Relaxed structures: P21/c Pd7Se2(100) on Pm-3m NdCd(111)

1 cell of Pd7Se2(100) on 2 of NdCd(111), with [010] along [10-1]; the film is strained by +0.8% and −1.0% in the plane and +0.2% along its normal. The learned potential PET-MAD placed the film on the substrate, for up to three pairs of terminations. DFT then relaxed up to 6 Å on each side of the interface, with the rest of the substrate held and the rest of the film rigid, and the same atoms of each slab alone.

The interface (12 Cd, 12 Nd, 42 Pd and 12 Se atoms), relaxed in r2SCAN+rVV10:
78
Lattice="5.4061 0 0 0 9.3636 0 0 0 43.2" pbc="T T F"
Cd 5.403 3.111 7.126
Cd 2.7 7.793 7.126
Nd 2.697 1.55 7.955
Nd 5.4 6.232 7.955
Cd 2.694 4.673 8.902
Cd 5.397 9.355 8.902
Nd 5.401 3.118 10.301
Nd 2.698 7.8 10.301
Cd 2.702 1.562 11.318
Cd 5.405 6.244 11.318
Nd 0 0 12.555
Nd 2.703 4.682 12.555
Cd 0 3.121 13.659
Cd 2.703 7.803 13.659
Nd 5.352 6.213 14.577
Nd 2.705 1.568 14.741
Cd 5.359 9.258 15.834
Cd 2.646 4.756 15.999
Nd 5.33 3.003 16.895
Nd 2.686 7.92 17.155
Cd 0.116 6.099 17.647
Cd 2.613 1.621 18.152
Se 3.586 6.801 19.63
Se 4.66 3.265 19.681
Pd 2.561 9.078 20.061
Pd 0.538 6.946 20.243
Nd 1.898 4.43 20.359
Nd 5.323 0.46 20.658
Pd 3.076 2.071 21.417
Pd 4.64 4.971 21.924
Pd 2.664 6.957 21.93
Pd 0.727 2.791 22.703
Pd 1.763 0.235 22.821
Pd 5.343 7.54 22.828
Se 3.024 3.696 23.464
Pd 4.549 0.808 23.652
Pd 1.305 5.391 23.806
Se 3.282 8.097 24.015
Pd 3.949 5.873 24.818
Pd 2.273 1.762 24.971
Pd 4.87 3.307 25.132
Pd 1.163 8.228 25.281
Pd 2.162 4.144 26.227
Pd 4.027 8.823 26.226
Se 0.27 1.301 26.31
Se 0.509 5.983 26.311
Pd 3.594 2.04 27.425
Pd 2.594 6.719 27.426
Pd 1.743 0.03 27.847
Pd 4.445 4.713 27.852
Pd 0.889 2.7 28.266
Pd 5.296 7.386 28.267
Se 2.972 3.436 29.386
Se 3.214 8.12 29.384
Pd 4.863 0.596 29.467
Pd 1.326 5.279 29.467
Pd 2.277 1.201 30.464
Pd 3.908 5.887 30.464
Pd 4.983 3.179 30.797
Pd 1.206 7.855 30.797
Pd 2.259 3.824 31.73
Pd 3.927 8.505 31.729
Se 0.245 0.916 31.879
Se 0.532 5.599 31.879
Pd 3.64 1.703 33.069
Pd 2.545 6.385 33.07
Pd 4.43 4.354 33.377
Pd 1.754 9.035 33.374
Pd 0.998 2.43 33.636
Pd 5.185 7.112 33.638
Pd 4.971 0.288 35.039
Pd 1.217 4.968 35.039
Se 2.93 3.277 35.192
Se 3.261 7.959 35.191
Pd 2.227 0.992 35.732
Pd 3.96 5.672 35.734
Pd 5.152 2.855 35.96
Pd 1.04 7.536 35.958

The strained slab of P21/c Pd7Se2(100) alone (42 Pd and 12 Se atoms), relaxed in r2SCAN+rVV10:
54
Lattice="5.4061 0 0 0 9.3636 0 0 0 28.8" pbc="T T F"
Se 0.104 1.79 6.793
Se 0.332 6.473 6.792
Pd 1.793 4.581 7.095
Pd 4.047 9.263 7.095
Pd 3.4 2.385 7.98
Pd 2.442 7.066 7.98
Pd 1.533 0.373 8.226
Pd 4.31 5.055 8.224
Pd 0.654 2.986 8.863
Pd 5.188 7.668 8.862
Se 2.848 3.847 9.847
Se 2.995 8.528 9.847
Pd 4.726 0.87 9.965
Pd 1.115 5.551 9.965
Pd 2.106 1.582 10.947
Pd 3.735 6.262 10.946
Pd 4.766 3.473 11.338
Pd 1.077 8.153 11.336
Pd 1.99 4.107 12.278
Pd 3.855 8.786 12.278
Se 0.097 1.265 12.361
Se 0.337 5.947 12.362
Pd 3.422 2.004 13.477
Pd 2.421 6.683 13.477
Pd 4.272 4.676 13.903
Pd 1.571 9.357 13.898
Pd 0.717 2.663 14.317
Pd 5.123 7.349 14.318
Se 2.799 3.399 15.437
Se 3.041 8.084 15.436
Pd 4.691 0.559 15.519
Pd 1.153 5.242 15.518
Pd 2.105 1.165 16.515
Pd 3.736 5.85 16.515
Pd 4.81 3.142 16.848
Pd 1.034 7.819 16.848
Pd 2.087 3.788 17.781
Pd 3.754 8.469 17.78
Se 0.073 0.88 17.93
Se 0.36 5.563 17.93
Pd 3.468 1.666 19.121
Pd 2.373 6.348 19.122
Pd 4.258 4.318 19.428
Pd 1.581 8.999 19.425
Pd 0.825 2.394 19.688
Pd 5.013 7.075 19.689
Pd 4.799 0.252 21.09
Pd 1.045 4.932 21.09
Se 2.757 3.241 21.243
Se 3.088 7.922 21.242
Pd 2.055 0.956 21.783
Pd 3.787 5.635 21.785
Pd 4.98 2.818 22.011
Pd 0.867 7.5 22.009

The interface (12 Cd, 12 Nd, 42 Pd and 12 Se atoms), relaxed in r2SCAN+rVV10:
78
Lattice="5.4061 0 0 0 9.3636 0 0 0 43.2" pbc="T T F"
Cd 5.403 3.111 7.062
Cd 2.7 7.793 7.062
Nd 2.697 1.55 7.891
Nd 5.4 6.232 7.891
Cd 2.694 4.673 8.838
Cd 5.397 9.355 8.838
Nd 5.401 3.118 10.237
Nd 2.698 7.8 10.237
Cd 2.702 1.562 11.254
Cd 5.405 6.244 11.254
Nd 0 0 12.491
Nd 2.703 4.682 12.491
Cd 0 3.121 13.595
Cd 2.703 7.803 13.595
Nd 2.693 1.547 14.629
Nd 0.045 6.232 14.638
Cd 2.872 4.631 15.877
Cd 5.31 9.333 15.884
Nd 0.197 3.082 16.863
Nd 2.606 7.741 16.854
Cd 3.048 1.54 17.88
Cd 5.192 6.246 17.912
Nd 2.503 4.66 19.476
Nd 0.382 9.355 19.454
Pd 5.149 2.894 19.588
Pd 3.146 7.598 19.561
Pd 2.366 1.941 20.456
Pd 0.584 6.651 20.476
Se 4.807 4.622 21.472
Se 3.571 9.291 21.469
Pd 2.913 6.209 21.929
Pd 0.119 1.497 21.956
Pd 1.819 3.821 22.49
Pd 1.284 8.505 22.48
Pd 2.779 1.369 23.297
Pd 0.334 6.036 23.289
Pd 4.561 3.424 23.617
Pd 3.989 8.106 23.607
Pd 5.28 0.814 24.726
Se 1.389 2.72 24.74
Pd 3.247 5.491 24.704
Se 1.735 7.398 24.726
Pd 2.381 0.178 25.781
Pd 0.749 4.864 25.781
Pd 3.455 2.886 26.114
Pd 5.084 7.574 26.114
Pd 0.635 2.276 27.109
Pd 2.499 6.96 27.109
Se 4.388 0.436 27.193
Se 4.148 5.118 27.193
Pd 2.067 4.379 28.308
Pd 1.066 9.064 28.308
Pd 2.917 1.706 28.734
Pd 0.216 6.389 28.729
Pd 4.768 3.719 29.148
Pd 3.768 8.397 29.149
Pd 5.204 1.14 30.349
Se 1.444 2.983 30.268
Pd 3.335 5.823 30.35
Se 1.686 7.662 30.267
Pd 2.396 0.5 31.303
Pd 0.734 5.184 31.305
Pd 3.502 3.244 31.648
Pd 5.034 7.929 31.648
Pd 0.714 2.572 32.644
Pd 2.412 7.254 32.642
Se 4.339 0.878 32.777
Se 4.196 5.562 32.778
Pd 2.069 4.652 33.742
Pd 1.064 9.333 33.742
Pd 2.883 2.044 34.411
Pd 0.244 6.727 34.412
Pd 4.777 4.08 34.634
Pd 3.755 8.757 34.628
Pd 0.019 1.597 35.55
Pd 3.113 6.276 35.557
Se 1.475 3.515 35.832
Se 1.654 8.194 35.835

The strained slab of P21/c Pd7Se2(100) alone (42 Pd and 12 Se atoms), relaxed in r2SCAN+rVV10:
54
Lattice="5.4061 0 0 0 9.3636 0 0 0 28.8" pbc="T T F"
Pd 1.065 4.435 6.799
Pd 2.398 9.117 6.796
Pd 3.592 2.677 7.032
Pd 5.273 7.358 7.032
Se 4.608 0.283 7.512
Se 4.26 4.964 7.514
Pd 0.955 1.894 7.729
Pd 2.508 6.576 7.73
Pd 2.356 4.048 9.128
Pd 1.107 8.729 9.126
Pd 3.125 1.255 9.351
Pd 0.338 5.938 9.352
Pd 4.993 3.276 9.695
Pd 3.877 7.958 9.694
Se 1.606 2.479 10.874
Se 1.858 7.162 10.872
Pd 5.268 0.728 11.031
Pd 3.602 5.409 11.033
Pd 2.547 0.096 11.957
Pd 0.916 4.781 11.958
Pd 3.622 2.804 12.29
Pd 5.251 7.491 12.29
Pd 0.801 2.193 13.285
Pd 2.666 6.878 13.285
Se 4.554 0.354 13.37
Se 4.315 5.036 13.369
Pd 2.233 4.297 14.484
Pd 1.233 8.981 14.484
Pd 3.084 1.624 14.911
Pd 0.382 6.307 14.906
Pd 4.934 3.637 15.325
Pd 3.935 8.315 15.326
Se 1.611 2.901 16.444
Se 1.853 7.58 16.443
Pd 5.371 1.058 16.525
Pd 3.502 5.741 16.526
Pd 2.563 0.418 17.479
Pd 0.9 5.102 17.481
Pd 3.669 3.162 17.824
Pd 5.201 7.846 17.825
Pd 0.881 2.49 18.821
Pd 2.579 7.172 18.818
Se 4.505 0.796 18.953
Se 4.362 5.48 18.954
Pd 2.236 4.57 19.919
Pd 1.23 9.251 19.918
Pd 3.05 1.962 20.587
Pd 0.411 6.645 20.588
Pd 4.944 3.997 20.81
Pd 3.921 8.675 20.804
Pd 0.186 1.515 21.726
Pd 3.28 6.194 21.734
Se 1.642 3.433 22.009
Se 1.821 8.112 22.011

The interface (12 Cd, 12 Nd, 42 Pd and 12 Se atoms), relaxed in r2SCAN+rVV10:
78
Lattice="5.4061 0 0 0 9.3636 0 0 0 43.2" pbc="T T F"
Cd 5.403 3.111 7.184
Cd 2.7 7.793 7.184
Nd 2.697 1.55 8.013
Nd 5.4 6.232 8.013
Cd 2.694 4.673 8.96
Cd 5.397 9.355 8.96
Nd 5.401 3.118 10.359
Nd 2.698 7.8 10.359
Cd 2.702 1.562 11.376
Cd 5.405 6.244 11.376
Nd 0 0 12.613
Nd 2.703 4.682 12.613
Cd 0 3.121 13.717
Cd 2.703 7.803 13.717
Nd 2.684 1.567 14.78
Nd 0.017 6.248 14.778
Cd 5.328 0.005 15.976
Cd 2.776 4.689 15.979
Nd 0.072 3.137 16.988
Nd 2.624 7.821 16.989
Cd 2.932 1.715 18.017
Cd 5.168 6.394 18.014
Nd 0.523 0.062 19.467
Nd 2.167 4.742 19.468
Pd 4.92 2.846 19.759
Pd 3.179 7.525 19.757
Pd 2.099 2.182 20.67
Pd 0.591 6.864 20.667
Se 3.646 0.327 21.09
Se 4.447 5.011 21.093
Pd 0.858 4.054 22.32
Pd 1.828 8.737 22.32
Pd 5.405 1.383 22.461
Pd 2.685 6.065 22.462
Pd 3.533 3.34 22.89
Pd 4.558 8.021 22.889
Se 1.503 2.486 24.095
Se 1.181 7.17 24.096
Pd 3.246 0.752 24.207
Pd 4.846 5.435 24.207
Pd 0.562 0.102 25.116
Pd 2.123 4.782 25.116
Pd 4.861 2.879 25.49
Pd 3.232 7.555 25.49
Pd 2.276 2.265 26.485
Pd 0.411 6.945 26.485
Se 3.925 0.423 26.569
Se 4.164 5.105 26.569
Pd 0.843 4.369 27.684
Pd 1.843 9.048 27.684
Pd 5.398 1.694 28.105
Pd 2.694 6.375 28.11
Pd 3.545 3.702 28.525
Pd 4.544 8.388 28.524
Se 1.463 2.968 29.643
Se 1.22 7.653 29.644
Pd 3.112 1.129 29.726
Pd 4.981 5.809 29.725
Pd 0.526 0.523 30.722
Pd 2.157 5.202 30.722
Pd 4.825 3.252 31.004
Pd 3.265 7.93 31.004
Pd 2.241 2.603 31.991
Pd 0.441 7.286 31.993
Se 3.888 0.746 32.145
Se 4.199 5.429 32.144
Pd 0.822 4.677 33.3
Pd 1.859 9.36 33.303
Pd 0.005 2.047 33.531
Pd 2.674 6.728 33.531
Pd 3.5 3.975 34.001
Pd 4.584 8.657 34.005
Pd 4.787 6.146 35.147
Pd 3.3 1.471 35.152
Se 1.49 3.088 35.34
Se 1.188 7.771 35.336
Pd 0.683 0.766 35.838
Pd 1.997 5.448 35.835

The strained slab of P21/c Pd7Se2(100) alone (42 Pd and 12 Se atoms), relaxed in r2SCAN+rVV10:
54
Lattice="5.4061 0 0 0 9.3636 0 0 0 28.8" pbc="T T F"
Pd 4.728 2.584 6.656
Pd 3.352 7.266 6.654
Se 3.846 0.24 7.168
Se 4.234 4.922 7.166
Pd 2.079 1.884 7.318
Pd 0.596 6.565 7.315
Pd 0.811 4.053 8.501
Pd 1.861 8.734 8.499
Pd 5.365 1.274 8.931
Pd 2.715 5.955 8.928
Pd 3.518 3.313 9.2
Pd 4.562 7.995 9.197
Se 1.472 2.541 10.361
Se 1.203 7.222 10.361
Pd 3.14 0.729 10.501
Pd 4.939 5.414 10.5
Pd 0.534 0.055 11.47
Pd 2.139 4.738 11.469
Pd 4.856 2.834 11.785
Pd 3.227 7.51 11.785
Pd 2.271 2.22 12.779
Pd 0.406 6.899 12.78
Se 3.92 0.378 12.863
Se 4.159 5.06 12.864
Pd 0.838 4.324 13.979
Pd 1.838 9.003 13.978
Pd 5.393 1.649 14.4
Pd 2.689 6.33 14.405
Pd 3.54 3.657 14.82
Pd 4.539 8.343 14.819
Se 1.458 2.923 15.937
Se 1.216 7.607 15.939
Pd 3.107 1.083 16.02
Pd 4.976 5.764 16.019
Pd 0.521 0.478 17.017
Pd 2.152 5.156 17.017
Pd 4.82 3.207 17.299
Pd 3.26 7.885 17.299
Pd 2.236 2.557 18.286
Pd 0.436 7.241 18.287
Se 3.883 0.701 18.439
Se 4.194 5.383 18.438
Pd 0.817 4.631 19.594
Pd 1.855 9.315 19.597
Pd 0 2.002 19.826
Pd 2.67 6.683 19.826
Pd 3.495 3.929 20.296
Pd 4.579 8.612 20.299
Pd 3.295 1.425 21.446
Pd 4.782 6.101 21.442
Se 1.485 3.043 21.634
Se 1.183 7.726 21.631
Pd 0.678 0.72 22.133
Pd 1.992 5.403 22.129
